Relaxed surfaces of CrSn6Ge6Te13 (R3)

Miller indices refer to the conventional cell with roughly a = 15.6 Å, c = 11.0 Å. A slab's termination, or an adsorbate's site, needn't be the most stable one. Unless it was free, the lattice is the bulk crystal's, which may come from another functional.

A (21-31) slab (3 Cr, 18 Ge, 18 Sn and 39 Te atoms, net moment 12 μB), relaxed in r2SCAN with the first 30 atoms held:
78
Lattice="9.7134 0 0 -1.4484 17.2162 0 0 0 27.9165" pbc="T T F"
Ge 3.921 1.649 11.462
Te 0.932 2.827 11.521
Sn 7.737 3.714 11.768
Te 4.662 4.889 11.784
Te 8.63 6.819 12.076
Ge 1.934 5.587 12.216
Sn 5.725 7.643 12.445
Te 2.712 8.678 12.628
Sn -0.156 9.557 12.822
Te 6.573 10.819 13.015
Sn 3.676 11.515 13.204
Te 0.569 12.832 13.19
Ge 7.529 13.451 13.626
Te 4.436 14.682 13.671
Te 8.229 16.599 13.823
Ge 1.698 15.364 13.875
Ge 6.995 0.019 14.277
Te 3.934 1.355 14.295
Sn 1.026 2.117 14.631
Te 7.584 3.199 14.705
Ge 4.832 3.951 14.974
Te 1.918 5.35 15
Sn 8.671 5.977 15.304
Te 5.551 7.253 15.457
Cr 2.779 8.032 15.622
Te -0.125 8.989 15.82
Ge 6.676 9.732 16.089
Te 3.687 10.911 16.149
Sn 0.778 11.798 16.395
Te 7.417 12.973 16.412
Sn 3.298 13.034 7.226
Te 0.472 13.84 7.37
Te 4.455 15.718 7.474
Ge 7.418 15.001 7.899
Sn 1.532 16.586 7.982
Te 9.668 0.38 8.333
Sn 6.813 1.534 8.298
Te 3.861 2.639 8.342
Sn 1.103 3.509 8.646
Te 7.572 4.587 8.593
Ge 4.872 5.168 9.03
Te 1.736 6.432 9.218
Ge 8.741 7.073 9.351
Te 5.495 8.372 9.422
Ge 2.867 8.988 9.813
Te -0.261 10.332 9.809
Sn 6.606 11.078 10.018
Te 3.344 12.259 10.072
Ge 0.567 12.965 10.185
Te 7.426 14.45 10.555
Sn 4.435 15.091 10.621
Te 1.394 16.317 10.948
Te 6.767 0.915 11.145
Cr -1.43 17.108 11.066
Ge 4.717 13.973 16.851
Te 1.666 14.91 16.872
Te 5.458 16.784 17.066
Sn -1.247 15.84 17.195
Sn 4.06 0.506 17.644
Te 1.035 1.741 17.725
Te 4.706 3.833 17.797
Ge 2.115 4.806 17.76
Sn 7.875 2.537 18.032
Ge 5.874 6.37 18.111
Te 8.511 5.593 18.28
Te 2.699 7.565 18.377
Ge 0.075 8.45 18.541
Te 6.661 9.517 18.883
Sn 3.865 10.466 19.068
Ge 7.676 12.07 19.116
Te 0.581 11.263 19.315
Te 4.712 13.55 19.599
Sn 1.87 14.439 19.847
Cr 5.536 16.286 20.035
Te 8.215 15.456 20.123
Ge 0.675 0.849 20.463
Te 2.92 17.111 20.48
Te 7.814 1.577 20.832

A (21-31) slab (3 Cr, 18 Ge, 18 Sn and 39 Te atoms, net moment 12 μB), relaxed in r2SCAN with the first 29 atoms held:
78
Lattice="9.7134 0 0 -1.4484 17.2162 0 0 0 27.8709" pbc="T T F"
Sn 0.778 11.798 11.459
Te 7.417 12.973 11.476
Te 1.672 14.903 11.768
Ge 4.689 13.671 11.908
Sn -1.234 15.726 12.137
Te 5.467 16.761 12.32
Sn 4.047 0.425 12.514
Te 1.063 1.686 12.707
Sn 7.879 2.382 12.896
Te 4.773 3.699 12.882
Ge 2.019 4.318 13.317
Te 8.64 5.55 13.363
Te 2.719 7.467 13.515
Ge 5.902 6.232 13.567
Ge 0.036 8.103 13.968
Te 6.689 9.439 13.987
Sn 3.781 10.201 14.323
Te 0.626 11.282 14.396
Ge 7.587 12.035 14.666
Te 4.673 13.433 14.692
Sn 1.713 14.06 14.996
Te 8.306 15.337 15.149
Cr 5.534 16.116 15.314
Te 2.63 17.073 15.512
Ge 1.166 0.6 15.781
Te 7.89 1.778 15.841
Sn 4.982 2.665 16.087
Te 1.907 3.84 16.103
Te 5.875 5.77 16.395
Te 8.788 6.615 7.216
Ge 1.724 5.963 7.535
Sn 5.715 7.717 7.718
Sn -0.23 9.437 7.9
Te 6.534 10.503 8.031
Te 2.737 8.482 8.053
Te 0.619 12.787 8.34
Sn 3.781 11.694 8.364
Te 4.499 14.565 8.734
Ge 7.756 13.64 8.802
Ge 1.83 15.2 9.024
Te 8.26 16.429 9.092
Te 3.989 1.26 9.54
Ge 5.627 17.121 9.527
Sn 1.173 2.097 9.773
Te 7.613 2.988 9.828
Ge 4.969 3.761 10.082
Te 1.816 5.261 10.214
Sn 8.59 5.849 10.262
Te 5.546 7.256 10.623
Cr 2.76 7.967 10.762
Te -0.176 8.981 10.816
Ge 6.695 9.783 11.025
Te 3.716 10.964 11.223
Ge 8.88 4.72 16.513
Te -0.034 7.669 16.755
Sn 2.956 6.667 16.865
Sn 6.836 8.653 17.167
Te 3.814 9.737 17.369
Te 7.547 11.826 17.581
Sn 0.892 10.487 17.671
Ge -0.979 14.788 17.896
Ge 4.843 12.498 17.987
Te 1.621 13.777 18.001
Te 5.435 15.532 18.056
Ge 2.785 16.32 18.201
Te 1.145 0.284 18.55
Sn 8.015 1.061 18.721
Ge 2.192 3.468 18.917
Te 4.783 2.414 19.039
Te 8.833 4.484 19.294
Sn 5.951 5.135 19.35
Cr 0.053 7.151 19.713
Te 2.667 6.088 19.755
Te 7.144 8.174 20.136
Ge 3.722 9.352 20.167
Te 1.012 9.638 20.517
Sn 7.51 11.039 20.519
Te 4.647 11.898 20.684

A (10-11) slab (2 Cr, 12 Ge, 12 Sn and 26 Te atoms, net moment 8 μB), relaxed in r2SCAN with the first 24 atoms held:
52
Lattice="9.7134 0 0 -2.755 9.3145 0 0 0 30.9271" pbc="T T F"
Ge 5.902 6.784 11.792
Te 8.63 0.332 11.933
Sn -1.042 3.634 12.406
Te -1.074 6.658 12.493
Ge 1.934 0.61 13.141
Te 1.918 3.403 13.063
Ge 2.019 6.752 13.722
Te 4.662 0.259 13.883
Te 4.773 6.389 14.386
Ge 4.832 3.535 14.456
Sn 7.737 0.375 15.052
Te 7.584 3.352 15.234
Sn -1.834 6.551 15.693
Te 0.932 0.231 15.962
Sn 1.026 3.4 16.317
Te 1.063 6.441 16.406
Ge 3.921 0.304 17.139
Te 3.934 3.153 17.112
Sn 4.047 6.392 17.681
Te 6.833 0.12 17.908
Ge 6.995 3.285 18.442
Te 6.915 6.298 18.577
Cr 0.024 0.032 18.881
Te -0.036 2.906 19.124
Sn 3.719 0.93 7.392
Te 3.644 3.804 7.774
Sn 3.717 7.173 7.94
Te 6.557 0.811 7.969
Ge 6.263 4.044 8.66
Te 6.456 6.826 8.76
Sn -0.15 0.892 9.178
Te 0.093 3.821 9.48
Ge 0.019 6.876 9.967
Te 2.702 0.563 10.161
Cr 2.74 3.694 10.384
Te 2.686 6.63 10.713
Sn 5.746 0.617 10.981
Te 5.468 3.64 11.275
Sn 0.264 6.22 19.584
Te 0.059 9.229 19.74
Ge 3.27 3.125 20.329
Te 3.149 5.979 20.625
Sn 5.944 0.017 20.938
Te 5.923 2.982 21.062
Ge 6.204 6.318 21.289
Te 6.11 9.002 21.563
Ge -0.474 2.948 21.915
Te -0.775 5.733 22.41
Ge -0.55 9.234 22.497
Te 2.099 2.634 22.816
Sn 1.997 6.185 23.419
Te 1.945 9.026 23.662

A (11-20) slab (2 Cr, 12 Ge, 12 Sn and 26 Te atoms, net moment 8 μB), relaxed in r2SCAN with the first 25 atoms held:
52
Lattice="9.7134 0 0 4.2034 10.2381 0 0 0 30.4112" pbc="T T F"
Te 8.877 2.169 11.867
Sn 11.006 7.67 11.907
Ge 2.077 3.405 12.523
Te 4.16 8.367 12.478
Te 4.829 3.954 13.103
Sn 7.173 9.207 13.11
Sn 7.984 4.886 13.657
Te 10.079 9.775 13.811
Ge 8.893 0.699 14.243
Te 10.892 5.413 14.301
Te 1.907 1.127 14.944
Ge 4.24 6.597 14.922
Sn 4.982 2.167 15.49
Te 6.923 6.959 15.614
Te 7.89 2.847 16.11
Ge 10.105 8.085 16.126
Te 12.843 8.601 16.616
Ge 10.879 3.871 16.696
Ge 6.222 9.679 17.213
Te 4.078 4.412 17.272
Cr 6.982 5.177 17.881
Te 8.976 10.034 17.881
Te 9.755 5.797 18.381
Sn 7.879 0.977 18.464
Te 1.063 1.512 18.947
Ge 6.871 1.224 7.5
Te 9.49 1.885 7.778
Te 5.08 8.251 8.393
Ge 3.124 2.621 8.554
Te 5.762 3.38 8.855
Ge 7.662 8.719 9.026
Te 11.291 9.518 9.488
Ge 9.085 3.862 9.57
Cr 9.702 0.061 10.014
Te 2.01 4.674 9.973
Te 2.733 0.684 10.569
Sn 5.098 6.23 10.571
Te 7.988 6.755 11.058
Sn 5.945 1.609 11.277
Sn 3.093 6.804 19.186
Te 6.059 7.5 19.697
Sn 4.048 2.416 19.789
Te 6.861 3.534 20.146
Ge 9.023 8.461 20.475
Sn 9.908 4.236 20.923
Te 11.747 9.024 20.964
Sn 5.448 9.963 21.378
Te 3.133 4.75 21.68
Ge 6.114 5.681 21.73
Te 4.005 0.308 22.037
Te 8.853 6.383 22.67
Sn 11.683 7.068 23.108

A (12-32) slab (3 Cr, 18 Ge, 18 Sn and 39 Te atoms, net moment 12 μB), relaxed in r2SCAN with the first 29 atoms held:
78
Lattice="11.6266 0 0 4.6032 17.7589 0 0 0 25.3587" pbc="T T F"
Ge 2.856 4.403 10.697
Te 12.455 6.958 10.723
Sn 14.965 15.914 10.888
Te 8.434 0.867 11.142
Sn 10.935 9.556 11.169
Te 5.085 5.917 11.441
Te 9.184 12.211 11.431
Ge 6.933 3.27 11.575
Sn 7.543 14.705 11.78
Te 5.797 17.44 11.828
Sn 3.498 8.434 12.074
Te 13.264 11.247 12.153
Sn 11.174 2.116 12.353
Te 9.185 4.842 12.359
Cr 11.666 13.616 12.551
Te 9.999 16.17 12.844
Ge 7.827 7.285 12.944
Te 5.901 9.999 13.034
Ge 3.8 0.922 13.347
Te 1.953 3.55 13.447
Ge 4.364 12.325 13.513
Te 13.933 15.048 13.615
Sn 11.954 6.106 13.814
Te 10.022 8.766 13.943
Te 6.09 2.421 14.139
Ge 12.631 17.459 14.161
Ge 8.67 11.223 14.445
Te 6.641 13.778 14.471
Sn 4.548 4.975 14.636
Sn 9.158 9.144 7.237
Te 7.448 11.512 7.408
Sn 5.241 2.82 7.692
Te 3.751 5.298 7.839
Te 15.698 16.75 8.02
Sn 13.49 7.859 8.115
Ge 5.656 14.413 8.069
Te 11.659 10.455 8.187
Sn 9.305 1.722 8.436
Te 7.529 4.401 8.529
Sn 9.854 12.923 8.647
Te 7.985 15.677 8.756
Cr 5.855 6.712 8.91
Ge 1.723 0.206 9.174
Te 4.299 9.093 9.153
Te 11.635 3.108 9.428
Ge 13.943 12.098 9.669
Ge 10.083 5.421 9.828
Te 8.133 8.187 9.812
Ge 6.857 10.742 9.984
Te 12.367 14.385 9.974
Sn 10.631 17.197 10.04
Te 4.339 1.926 10.374
Te 4.923 13.316 10.522
Sn 5.024 16.513 14.988
Te 2.572 7.648 15.051
Te 10.904 12.765 15.115
Ge 12.619 10.073 15.348
Te 10.384 1.369 15.396
Te 6.972 6.558 15.526
Sn 8.594 3.977 15.645
Sn 9.25 15.233 15.635
Te 2.797 0.321 15.918
Sn 5.438 9.253 15.884
Te 3.374 11.713 16.117
Cr 1.337 2.758 16.171
Ge 13.511 14.487 16.334
Te 11.344 5.036 16.684
Ge 9.406 8.296 16.659
Te 11.758 16.802 16.746
Ge 5.322 1.977 16.909
Te 7.9 10.549 17.039
Te 3.549 3.964 17.341
Sn 5.628 13.241 17.269
Ge 13.188 6.925 17.541
Te 15.653 15.642 17.648
Ge 9.071 0.783 17.79
Te 11.734 9.288 17.792
Te 7.545 3.031 18.197

A (31-42) slab with H added as an adsorbate (3 Cr, 18 Ge, 1 H, 18 Sn and 39 Te atoms, net moment 11 μB), relaxed in r2SCAN with the first 52 atoms held:
79
Lattice="9.7134 0 0 1.3066 25.7195 0 0 0 20.8755" pbc="T T F"
Te 6.348 10.963 5.948
Te 8.105 7.446 6.014
Te 2.676 9.165 6.026
Te 2.329 19.361 6.032
Te 0.56 3.3 6.062
Te 4.586 5.494 6.144
Te 8.161 17.052 6.094
Te 9.827 23.214 6.062
Te 6.653 1.419 6.187
Sn 3.799 2.177 6.176
Cr 5.417 8.267 6.209
Te 10.127 13.289 6.18
Te 4.374 15.173 6.246
Sn 9.211 19.995 6.203
Te 6.017 21.342 6.192
Sn 1.719 6.073 6.273
Ge 9.036 9.934 6.264
Sn 3.531 11.928 6.276
Sn 5.321 17.905 6.268
Ge 9.71 0.052 6.365
Ge 7.62 3.991 6.432
Ge 7.575 14.238 6.372
Sn 1.542 16.061 6.37
Ge 7.137 23.872 6.406
Te 3.977 25.07 6.383
Ge 3.381 21.992 6.482
Ge 6.676 1.077 9.021
Ge 4.689 5.087 8.988
Ge 10.284 13.076 9.016
Sn 0.778 3.164 9.092
Sn 8.48 7.15 9.132
Te 5.467 8.201 9.138
Sn 2.599 9.102 9.105
Te 9.328 10.377 9.143
Sn 6.431 11.095 9.082
Ge 4.453 15.003 9.115
Ge 8.301 16.916 9.056
Sn 2.332 19.043 9.085
Ge 6.138 20.909 9.078
Sn 9.977 22.961 9.118
Te 9.588 0.298 9.152
Te 3.687 2.247 9.174
Te 7.191 14.296 9.193
Te 8.891 20.121 9.207
Te 6.858 24.244 9.197
Cr 4.085 25.04 9.174
Te 7.417 4.322 9.287
Te 1.672 6.274 9.347
Te 3.324 12.389 9.333
Te 5.241 18.234 9.278
Te 3.225 22.29 9.304
Te 1.271 16.209 9.388
Te 4.122 25.064 11.95
Ge 5.615 8.038 11.965
Te 6.695 1.451 12.124
Ge 7.712 4.024 12.089
Te 4.529 5.37 12.12
Ge 1.888 5.987 12.143
Te 10.186 13.446 12.144
Te 8.295 17.037 12.063
Ge 4.944 17.776 12.112
Te 6.086 21.082 12.095
Ge 3.435 21.764 12.076
Sn 9.679 0.083 12.197
Sn 3.885 2.212 12.191
Te 8.297 7.327 12.224
Sn 9.38 10.044 12.21
Te 6.206 11.159 12.232
Ge 3.524 11.844 12.166
Te 3.941 15.338 12.156
Cr 1.264 16.094 12.195
Sn 9.141 19.782 12.23
Sn 7.163 23.819 12.209
Te 0.692 3.444 12.262
Te 2.548 9.32 12.277
Sn 7.366 13.942 12.281
Te 2.39 19.093 12.287
Te 10.024 23.057 12.25
H 1.27 16.124 13.806

A (31-42) slab with H added as an adsorbate (3 Cr, 18 Ge, 1 H, 18 Sn and 39 Te atoms, net moment 11 μB), relaxed in r2SCAN with the first 52 atoms held:
79
Lattice="9.7134 0 0 1.3066 25.7195 0 0 0 20.8755" pbc="T T F"
Te 0.685 3.447 6.118
Te 2.553 9.33 6.106
Sn 7.374 13.933 6.097
Te 2.362 19.063 6.071
Te 10.02 23.059 6.129
Sn 9.684 0.082 6.181
Sn 3.892 2.212 6.181
Ge 1.876 5.982 6.237
Te 8.299 7.324 6.16
Sn 9.39 10.054 6.167
Te 6.205 11.167 6.152
Ge 3.521 11.854 6.215
Te 10.193 13.445 6.166
Te 3.967 15.346 6.178
Cr 1.283 16.126 6.186
Sn 9.142 19.789 6.153
Sn 7.173 23.832 6.17
Te 6.692 1.458 6.258
Ge 7.714 4.037 6.288
Te 4.524 5.363 6.267
Te 8.285 17.048 6.283
Ge 4.956 17.782 6.261
Te 6.075 21.099 6.293
Ge 3.442 21.791 6.298
Ge 5.616 8.019 6.42
Te 4.117 25.051 6.429
Te 1.672 6.274 9.029
Te 3.324 12.389 9.043
Te 1.271 16.209 8.988
Te 7.417 4.322 9.089
Te 5.241 18.234 9.097
Te 3.225 22.29 9.072
Te 9.588 0.298 9.223
Te 3.687 2.247 9.201
Sn 8.48 7.15 9.244
Te 5.467 8.201 9.237
Te 9.328 10.377 9.233
Te 7.191 14.296 9.183
Te 8.891 20.121 9.168
Te 6.858 24.244 9.179
Cr 4.085 25.04 9.201
Sn 0.778 3.164 9.284
Sn 2.599 9.102 9.27
Sn 6.431 11.095 9.294
Ge 4.453 15.003 9.261
Ge 8.301 16.916 9.319
Sn 2.332 19.043 9.29
Ge 6.138 20.909 9.298
Sn 9.977 22.961 9.258
Ge 6.676 1.077 9.355
Ge 4.689 5.087 9.388
Ge 10.284 13.076 9.36
Ge 7.616 3.986 11.949
Ge 3.349 21.941 11.898
Ge 9.666 0.052 12.026
Ge 7.442 13.918 12.006
Sn 1.494 16.025 12.016
Ge 7.135 23.876 11.976
Te 3.983 25.085 11.995
Sn 1.716 6.092 12.109
Ge 9.007 9.969 12.106
Sn 3.465 11.971 12.093
Te 4.395 15.177 12.141
Sn 5.325 17.922 12.114
Te 6.655 1.417 12.187
Sn 3.761 2.14 12.194
Te 4.599 5.554 12.208
Cr 5.415 8.248 12.158
Te 10.129 13.226 12.209
Sn 9.151 19.908 12.19
Te 6.023 21.339 12.188
Te 0.568 3.321 12.312
Te 8.072 7.482 12.334
Te 2.75 9.181 12.319
Te 8.186 17.104 12.274
Te 2.336 19.338 12.343
Te 9.848 23.248 12.308
Te 6.431 11.176 12.401
H 5.415 8.25 13.763

A (31-42) slab (3 Cr, 18 Ge, 18 Sn and 39 Te atoms, net moment 12 μB), relaxed in r2SCAN with the first 52 atoms held:
78
Lattice="9.7134 0 0 1.3066 25.7195 0 0 0 20.8755" pbc="T T F"
Te 6.348 10.963 5.948
Te 8.105 7.446 6.014
Te 2.676 9.165 6.026
Te 2.329 19.361 6.032
Te 0.56 3.3 6.062
Te 4.586 5.494 6.144
Te 8.161 17.052 6.094
Te 9.827 23.214 6.062
Te 6.653 1.419 6.187
Sn 3.799 2.177 6.176
Cr 5.417 8.267 6.209
Te 10.127 13.289 6.18
Te 4.374 15.173 6.246
Sn 9.211 19.995 6.203
Te 6.017 21.342 6.192
Sn 1.719 6.073 6.273
Ge 9.036 9.934 6.264
Sn 3.531 11.928 6.276
Sn 5.321 17.905 6.268
Ge 9.71 0.052 6.365
Ge 7.62 3.991 6.432
Ge 7.575 14.238 6.372
Sn 1.542 16.061 6.37
Ge 7.137 23.872 6.406
Te 3.977 25.07 6.383
Ge 3.381 21.992 6.482
Ge 6.676 1.077 9.021
Ge 4.689 5.087 8.988
Ge 10.284 13.076 9.016
Sn 0.778 3.164 9.092
Sn 8.48 7.15 9.132
Te 5.467 8.201 9.138
Sn 2.599 9.102 9.105
Te 9.328 10.377 9.143
Sn 6.431 11.095 9.082
Ge 4.453 15.003 9.115
Ge 8.301 16.916 9.056
Sn 2.332 19.043 9.085
Ge 6.138 20.909 9.078
Sn 9.977 22.961 9.118
Te 9.588 0.298 9.152
Te 3.687 2.247 9.174
Te 7.191 14.296 9.193
Te 8.891 20.121 9.207
Te 6.858 24.244 9.197
Cr 4.085 25.04 9.174
Te 7.417 4.322 9.287
Te 1.672 6.274 9.347
Te 3.324 12.389 9.333
Te 5.241 18.234 9.278
Te 3.225 22.29 9.304
Te 1.271 16.209 9.388
Ge 5.618 8.041 11.965
Te 4.118 25.056 11.953
Te 6.696 1.453 12.125
Ge 7.714 4.038 12.087
Te 4.527 5.367 12.122
Ge 1.885 5.991 12.141
Te 8.288 17.05 12.122
Ge 4.94 17.786 12.126
Te 6.078 21.097 12.095
Ge 3.445 21.808 12.074
Sn 9.681 0.094 12.195
Sn 3.893 2.228 12.191
Te 8.294 7.324 12.223
Sn 9.382 10.056 12.211
Te 6.21 11.164 12.231
Ge 3.519 11.858 12.157
Te 10.187 13.441 12.213
Te 3.956 15.348 12.218
Cr 1.279 16.125 12.19
Sn 9.136 19.799 12.221
Sn 7.169 23.834 12.208
Te 0.69 3.448 12.263
Te 2.55 9.328 12.275
Sn 7.369 13.948 12.276
Te 2.364 19.08 12.309
Te 10.022 23.067 12.255

A (31-42) slab with CO added as an adsorbate (1 C, 3 Cr, 18 Ge, 1 O, 18 Sn and 39 Te atoms, net moment 12 μB), relaxed in r2SCAN with the first 52 atoms held:
80
Lattice="9.7134 0 0 1.3066 25.7195 0 0 0 20.8755" pbc="T T F"
Te 0.685 3.447 6.118
Te 2.553 9.33 6.106
Sn 7.374 13.933 6.097
Te 2.362 19.063 6.071
Te 10.02 23.059 6.129
Sn 9.684 0.082 6.181
Sn 3.892 2.212 6.181
Ge 1.876 5.982 6.237
Te 8.299 7.324 6.16
Sn 9.39 10.054 6.167
Te 6.205 11.167 6.152
Ge 3.521 11.854 6.215
Te 10.193 13.445 6.166
Te 3.967 15.346 6.178
Cr 1.283 16.126 6.186
Sn 9.142 19.789 6.153
Sn 7.173 23.832 6.17
Te 6.692 1.458 6.258
Ge 7.714 4.037 6.288
Te 4.524 5.363 6.267
Te 8.285 17.048 6.283
Ge 4.956 17.782 6.261
Te 6.075 21.099 6.293
Ge 3.442 21.791 6.298
Ge 5.616 8.019 6.42
Te 4.117 25.051 6.429
Te 1.672 6.274 9.029
Te 3.324 12.389 9.043
Te 1.271 16.209 8.988
Te 7.417 4.322 9.089
Te 5.241 18.234 9.097
Te 3.225 22.29 9.072
Te 9.588 0.298 9.223
Te 3.687 2.247 9.201
Sn 8.48 7.15 9.244
Te 5.467 8.201 9.237
Te 9.328 10.377 9.233
Te 7.191 14.296 9.183
Te 8.891 20.121 9.168
Te 6.858 24.244 9.179
Cr 4.085 25.04 9.201
Sn 0.778 3.164 9.284
Sn 2.599 9.102 9.27
Sn 6.431 11.095 9.294
Ge 4.453 15.003 9.261
Ge 8.301 16.916 9.319
Sn 2.332 19.043 9.29
Ge 6.138 20.909 9.298
Sn 9.977 22.961 9.258
Ge 6.676 1.077 9.355
Ge 4.689 5.087 9.388
Ge 10.284 13.076 9.36
Ge 3.375 21.972 11.895
Ge 9.688 0.023 12.023
Ge 7.609 3.966 11.953
Ge 7.443 13.98 12.019
Sn 1.507 16.056 12.021
Ge 7.141 23.87 11.976
Te 3.969 25.036 11.988
Sn 1.683 6.037 12.105
Cr 5.353 8.105 12.086
Ge 8.967 10.042 12.099
Sn 3.438 12.02 12.089
Te 4.421 15.183 12.146
Sn 5.336 17.94 12.113
Te 6.654 1.414 12.192
Sn 3.778 2.152 12.202
Te 4.504 5.337 12.214
Te 10.162 13.249 12.207
Sn 9.175 19.92 12.19
Te 6.038 21.338 12.186
Te 0.547 3.291 12.319
Te 8.037 7.523 12.34
Te 2.774 9.185 12.316
Te 8.206 17.142 12.267
Te 2.353 19.335 12.336
Te 9.844 23.241 12.308
Te 6.491 11.361 12.386
C 5.445 8.355 14.072
O 5.473 8.463 15.203

A (31-42) slab with CO added as an adsorbate (1 C, 3 Cr, 18 Ge, 1 O, 18 Sn and 39 Te atoms, net moment 12 μB), relaxed in r2SCAN with the first 52 atoms held:
80
Lattice="9.7134 0 0 1.3066 25.7195 0 0 0 20.8755" pbc="T T F"
Te 6.348 10.963 5.948
Te 8.105 7.446 6.014
Te 2.676 9.165 6.026
Te 2.329 19.361 6.032
Te 0.56 3.3 6.062
Te 4.586 5.494 6.144
Te 8.161 17.052 6.094
Te 9.827 23.214 6.062
Te 6.653 1.419 6.187
Sn 3.799 2.177 6.176
Cr 5.417 8.267 6.209
Te 10.127 13.289 6.18
Te 4.374 15.173 6.246
Sn 9.211 19.995 6.203
Te 6.017 21.342 6.192
Sn 1.719 6.073 6.273
Ge 9.036 9.934 6.264
Sn 3.531 11.928 6.276
Sn 5.321 17.905 6.268
Ge 9.71 0.052 6.365
Ge 7.62 3.991 6.432
Ge 7.575 14.238 6.372
Sn 1.542 16.061 6.37
Ge 7.137 23.872 6.406
Te 3.977 25.07 6.383
Ge 3.381 21.992 6.482
Ge 6.676 1.077 9.021
Ge 4.689 5.087 8.988
Ge 10.284 13.076 9.016
Sn 0.778 3.164 9.092
Sn 8.48 7.15 9.132
Te 5.467 8.201 9.138
Sn 2.599 9.102 9.105
Te 9.328 10.377 9.143
Sn 6.431 11.095 9.082
Ge 4.453 15.003 9.115
Ge 8.301 16.916 9.056
Sn 2.332 19.043 9.085
Ge 6.138 20.909 9.078
Sn 9.977 22.961 9.118
Te 9.588 0.298 9.152
Te 3.687 2.247 9.174
Te 7.191 14.296 9.193
Te 8.891 20.121 9.207
Te 6.858 24.244 9.197
Cr 4.085 25.04 9.174
Te 7.417 4.322 9.287
Te 1.672 6.274 9.347
Te 3.324 12.389 9.333
Te 5.241 18.234 9.278
Te 3.225 22.29 9.304
Te 1.271 16.209 9.388
Te 4.135 25.094 11.948
Ge 5.611 7.988 11.964
Te 6.707 1.457 12.115
Ge 7.725 4.055 12.088
Te 4.52 5.361 12.116
Ge 1.881 5.986 12.143
Te 10.1 13.246 12.106
Cr 1.176 15.928 12.145
Te 8.325 17.033 12.084
Ge 4.85 17.847 12.114
Te 6.123 21.112 12.091
Ge 3.458 21.836 12.082
Sn 9.691 0.103 12.198
Sn 3.897 2.206 12.192
Te 8.274 7.262 12.212
Sn 9.372 10.025 12.22
Te 6.189 11.129 12.239
Ge 3.513 11.826 12.167
Te 3.882 15.374 12.181
Sn 9.105 19.818 12.219
Sn 7.192 23.856 12.212
Te 0.699 3.451 12.263
Te 2.545 9.316 12.28
Sn 7.322 13.873 12.262
Te 2.429 19.256 12.261
Te 10.048 23.066 12.256
C 1.339 16.422 14.083
O 1.398 16.626 15.2

A (31-42) slab (3 Cr, 18 Ge, 18 Sn and 39 Te atoms, net moment 12 μB), relaxed in r2SCAN with the first 52 atoms held:
78
Lattice="9.7134 0 0 1.3066 25.7195 0 0 0 20.8755" pbc="T T F"
Te 6.348 10.963 5.948
Te 8.105 7.446 6.014
Te 2.676 9.165 6.026
Te 2.329 19.361 6.032
Te 0.56 3.3 6.062
Te 4.586 5.494 6.144
Te 8.161 17.052 6.094
Te 9.827 23.214 6.062
Te 6.653 1.419 6.187
Sn 3.799 2.177 6.176
Cr 5.417 8.267 6.209
Te 10.127 13.289 6.18
Te 4.374 15.173 6.246
Sn 9.211 19.995 6.203
Te 6.017 21.342 6.192
Sn 1.719 6.073 6.273
Ge 9.036 9.934 6.264
Sn 3.531 11.928 6.276
Sn 5.321 17.905 6.268
Ge 9.71 0.052 6.365
Ge 7.62 3.991 6.432
Ge 7.575 14.238 6.372
Sn 1.542 16.061 6.37
Ge 7.137 23.872 6.406
Te 3.977 25.07 6.383
Ge 3.381 21.992 6.482
Ge 6.676 1.077 9.021
Ge 4.689 5.087 8.988
Ge 10.284 13.076 9.016
Sn 0.778 3.164 9.092
Sn 8.48 7.15 9.132
Te 5.467 8.201 9.138
Sn 2.599 9.102 9.105
Te 9.328 10.377 9.143
Sn 6.431 11.095 9.082
Ge 4.453 15.003 9.115
Ge 8.301 16.916 9.056
Sn 2.332 19.043 9.085
Ge 6.138 20.909 9.078
Sn 9.977 22.961 9.118
Te 9.588 0.298 9.152
Te 3.687 2.247 9.174
Te 7.191 14.296 9.193
Te 8.891 20.121 9.207
Te 6.858 24.244 9.197
Cr 4.085 25.04 9.174
Te 7.417 4.322 9.287
Te 1.672 6.274 9.347
Te 3.324 12.389 9.333
Te 5.241 18.234 9.278
Te 3.225 22.29 9.304
Te 1.271 16.209 9.388
Ge 5.719 8.183 11.962
Te 4.107 24.989 11.966
Ge 7.739 4.08 12.09
Ge 1.851 5.964 12.143
Te 8.159 17.038 12.083
Ge 5.315 17.727 12.107
Te 6.075 21.185 12.084
Ge 3.579 22.192 12.08
Sn 9.679 0.041 12.191
Te 6.715 1.515 12.161
Sn 3.987 2.432 12.193
Te 4.507 5.365 12.152
Te 8.327 7.362 12.231
Sn 9.432 10.092 12.213
Te 6.223 11.132 12.243
Ge 3.544 11.854 12.158
Te 10.283 13.457 12.213
Te 4.144 15.331 12.187
Cr 1.447 16.133 12.194
Sn 7.224 23.868 12.211
Te 0.682 3.44 12.265
Te 2.562 9.334 12.277
Sn 7.47 13.963 12.262
Te 2.252 18.825 12.313
Sn 9.267 19.78 12.251
Te 10.015 23.019 12.263
